Relaxed structures: Ta2Nb10Sn3As

In Ta2Nb10Sn3As, one Sn atom in 6 (next to 10 Nb and 2 Ta) was replaced by Mg or Pb. All runs used one cell of 32 atoms, in which the atoms and the lattice relaxed.

Ta2Nb10Sn3As (Pmmm), relaxed in r2SCAN+SOC:
{"group": "Pmmm", "cell": {"a": 5.241, "b": 5.286, "c": 10.511}, "sites": [["As", "1f", 0.5, 0.5, 0], ["Nb", "2n", 0, 0.2482, 0.5], ["Nb", "2s", 0.5, 0, 0.1204], ["Nb", "2s", 0.5, 0, 0.3759], ["Nb", "4x", 0.2523, 0.5, 0.241], ["Sn", "1h", 0.5, 0.5, 0.5], ["Sn", "2q", 0, 0, 0.2502], ["Ta", "2m", 0, 0.2526, 0]]}

Mg substituting for Sn (next to 10 Nb and 2 Ta) in Ta2Nb10Sn3As (Pmmm), 1 in 6, relaxed in r2SCAN:
{"group": "Fmm2", "cell": {"a": 10.465, "b": 10.564, "c": 21.028}, "sites": [["As", "8b", 0.25, 0.25, 0.4999], ["Mg", "4a", 0, 0, 0.1253], ["Nb", "8c", 0, 0.1229, 0.2499], ["Nb", "8c", 0, 0.1242, 0.75], ["Nb", "8d", 0.249, 0, 0.0603], ["Nb", "8d", 0.2498, 0, 0.6876], ["Nb", "8d", 0.2499, 0, 0.4404], ["Nb", "8d", 0.2499, 0, 0.8119], ["Nb", "16e", 0.1261, 0.2493, 0.6201], ["Nb", "16e", 0.1266, 0.2497, 0.3795], ["Sn", "4a", 0, 0, 0.3747], ["Sn", "4a", 0, 0, 0.625], ["Sn", "4a", 0, 0, 0.8753], ["Sn", "8b", 0.25, 0.25, 0.2501], ["Ta", "8c", 0, 0.1263, 0.4998], ["Ta", "8c", 0, 0.1264, 0.0009]]}

Mg substituting for Sn (next to 10 Nb and 2 Ta) in Ta2Nb10Sn3As (Pmmm), 1 in 6, relaxed in PBEsol:
{"group": "Fmm2", "cell": {"a": 10.394, "b": 10.463, "c": 20.87}, "sites": [["As", "8b", 0.25, 0.25, 0.5], ["Mg", "4a", 0, 0, 0.1254], ["Nb", "8c", 0, 0.1234, 0.2499], ["Nb", "8c", 0, 0.1246, 0.75], ["Nb", "8d", 0.2491, 0, 0.0602], ["Nb", "8d", 0.2498, 0, 0.812], ["Nb", "8d", 0.2499, 0, 0.1875], ["Nb", "8d", 0.2499, 0, 0.4402], ["Nb", "16e", 0.1269, 0.2497, 0.6202], ["Nb", "16e", 0.1273, 0.2498, 0.3795], ["Sn", "4a", 0, 0, 0.3745], ["Sn", "4a", 0, 0, 0.6252], ["Sn", "4a", 0, 0, 0.8752], ["Sn", "8b", 0.25, 0.25, 0.25], ["Ta", "8c", 0, 0.1263, 0.4998], ["Ta", "8c", 0, 0.1265, 0.0009]]}

Mg substituting for Sn (next to 10 Nb and 2 Ta) in Ta2Nb10Sn3As (Pmmm), 1 in 6, relaxed in r2SCAN+SOC:
{"group": "Fmm2", "cell": {"a": 10.466, "b": 10.572, "c": 21.011}, "sites": [["As", "8b", 0.25, 0.25, 0.4999], ["Mg", "4a", 0, 0, 0.1252], ["Nb", "8c", 0, 0.123, 0.2499], ["Nb", "8c", 0, 0.1243, 0.7499], ["Nb", "8d", 0.2491, 0, 0.0603], ["Nb", "8d", 0.2499, 0, 0.6876], ["Nb", "8d", 0.2499, 0, 0.4403], ["Nb", "8d", 0.25, 0, 0.8119], ["Nb", "16e", 0.1259, 0.2493, 0.6201], ["Nb", "16e", 0.1264, 0.2498, 0.3795], ["Sn", "4a", 0, 0, 0.3747], ["Sn", "4a", 0, 0, 0.625], ["Sn", "4a", 0, 0, 0.8753], ["Sn", "8b", 0.25, 0.25, 0.2501], ["Ta", "8c", 0, 0.1263, 0.4998], ["Ta", "8c", 0, 0.1264, 0.0009]]}

Mg substituting for Sn (next to 10 Nb and 2 Ta) in Ta2Nb10Sn3As (Pmmm), 1 in 6, relaxed in HSE06:
{"group": "Fmm2", "cell": {"a": 10.407, "b": 10.56, "c": 20.943}, "sites": [["As", "8b", 0.25, 0.25, 0.4999], ["Mg", "4a", 0, 0, 0.1257], ["Nb", "8c", 0, 0.1224, 0.2499], ["Nb", "8c", 0, 0.1238, 0.7498], ["Nb", "8d", 0.2489, 0, 0.6882], ["Nb", "8d", 0.2489, 0, 0.0599], ["Nb", "8d", 0.2498, 0, 0.3112], ["Nb", "8d", 0.2499, 0, 0.4406], ["Nb", "16e", 0.1256, 0.2483, 0.62], ["Nb", "16e", 0.1261, 0.2497, 0.3795], ["Sn", "4a", 0, 0, 0.3745], ["Sn", "4a", 0, 0, 0.6251], ["Sn", "4a", 0, 0, 0.8752], ["Sn", "8b", 0.25, 0.25, 0.2502], ["Ta", "8c", 0, 0.1264, 0.0012], ["Ta", "8c", 0, 0.1264, 0.4998]]}

Pb substituting for Sn (next to 10 Nb and 2 Ta) in Ta2Nb10Sn3As (Pmmm), 1 in 6, relaxed in r2SCAN:
{"group": "Fmm2", "cell": {"a": 10.492, "b": 10.579, "c": 21.068}, "sites": [["As", "8b", 0.25, 0.25, 0.4998], ["Nb", "8c", 0, 0.1243, 0.7496], ["Nb", "8c", 0, 0.1244, 0.252], ["Nb", "8d", 0.2465, 0, 0.6884], ["Nb", "8d", 0.2479, 0, 0.5598], ["Nb", "8d", 0.2484, 0, 0.312], ["Nb", "8d", 0.2493, 0, 0.9398], ["Nb", "16e", 0.1261, 0.2497, 0.8794], ["Nb", "16e", 0.1273, 0.248, 0.6203], ["Pb", "4a", 0, 0, 0.1257], ["Sn", "4a", 0, 0, 0.376], ["Sn", "4a", 0, 0, 0.625], ["Sn", "4a", 0, 0, 0.8739], ["Sn", "8b", 0.25, 0.25, 0.2499], ["Ta", "8c", 0, 0.1264, 0.9986], ["Ta", "8c", 0, 0.1265, 0.5003]]}

Pb substituting for Sn (next to 10 Nb and 2 Ta) in Ta2Nb10Sn3As (Pmmm), 1 in 6, relaxed in PBEsol:
{"group": "Fmm2", "cell": {"a": 10.42, "b": 10.488, "c": 20.888}, "sites": [["As", "8b", 0.25, 0.25, 0.4998], ["Nb", "8c", 0, 0.1249, 0.7496], ["Nb", "8c", 0, 0.1249, 0.2519], ["Nb", "8d", 0.2466, 0, 0.6884], ["Nb", "8d", 0.2478, 0, 0.5598], ["Nb", "8d", 0.2485, 0, 0.312], ["Nb", "8d", 0.2492, 0, 0.9398], ["Nb", "16e", 0.1266, 0.2497, 0.8794], ["Nb", "16e", 0.1277, 0.248, 0.6204], ["Pb", "4a", 0, 0, 0.1258], ["Sn", "4a", 0, 0, 0.3758], ["Sn", "4a", 0, 0, 0.6252], ["Sn", "4a", 0, 0, 0.8737], ["Sn", "8b", 0.25, 0.25, 0.25], ["Ta", "8c", 0, 0.1265, 0.9987], ["Ta", "8c", 0, 0.1265, 0.5003]]}

Pb substituting for Sn (next to 10 Nb and 2 Ta) in Ta2Nb10Sn3As (Pmmm), 1 in 6, relaxed in r2SCAN+SOC:
{"group": "Fmm2", "cell": {"a": 10.493, "b": 10.583, "c": 21.05}, "sites": [["As", "8b", 0.25, 0.25, 0.4998], ["Nb", "8c", 0, 0.1245, 0.7497], ["Nb", "8c", 0, 0.1246, 0.2519], ["Nb", "8d", 0.2467, 0, 0.6883], ["Nb", "8d", 0.2479, 0, 0.5599], ["Nb", "8d", 0.2486, 0, 0.312], ["Nb", "8d", 0.2493, 0, 0.9398], ["Nb", "16e", 0.1259, 0.2497, 0.8794], ["Nb", "16e", 0.1271, 0.2481, 0.6204], ["Pb", "4a", 0, 0, 0.1257], ["Sn", "4a", 0, 0, 0.3759], ["Sn", "4a", 0, 0, 0.625], ["Sn", "4a", 0, 0, 0.874], ["Sn", "8b", 0.25, 0.25, 0.25], ["Ta", "8c", 0, 0.1264, 0.9987], ["Ta", "8c", 0, 0.1265, 0.5003]]}

Pb substituting for Sn (next to 10 Nb and 2 Ta) in Ta2Nb10Sn3As (Pmmm), 1 in 6, relaxed in HSE06:
{"group": "Fmm2", "cell": {"a": 10.434, "b": 10.547, "c": 21.022}, "sites": [["As", "8b", 0.25, 0.25, 0.4998], ["Nb", "8c", 0, 0.1234, 0.7494], ["Nb", "8c", 0, 0.1236, 0.2522], ["Nb", "8d", 0.2462, 0, 0.6886], ["Nb", "8d", 0.2479, 0, 0.5599], ["Nb", "8d", 0.248, 0, 0.3116], ["Nb", "8d", 0.2494, 0, 0.94], ["Nb", "16e", 0.1262, 0.2496, 0.8795], ["Nb", "16e", 0.1273, 0.2481, 0.6202], ["Pb", "4a", 0, 0, 0.126], ["Sn", "4a", 0, 0, 0.3759], ["Sn", "4a", 0, 0, 0.625], ["Sn", "4a", 0, 0, 0.8736], ["Sn", "8b", 0.25, 0.25, 0.2499], ["Ta", "8c", 0, 0.1261, 0.9986], ["Ta", "8c", 0, 0.1264, 0.5003]]}
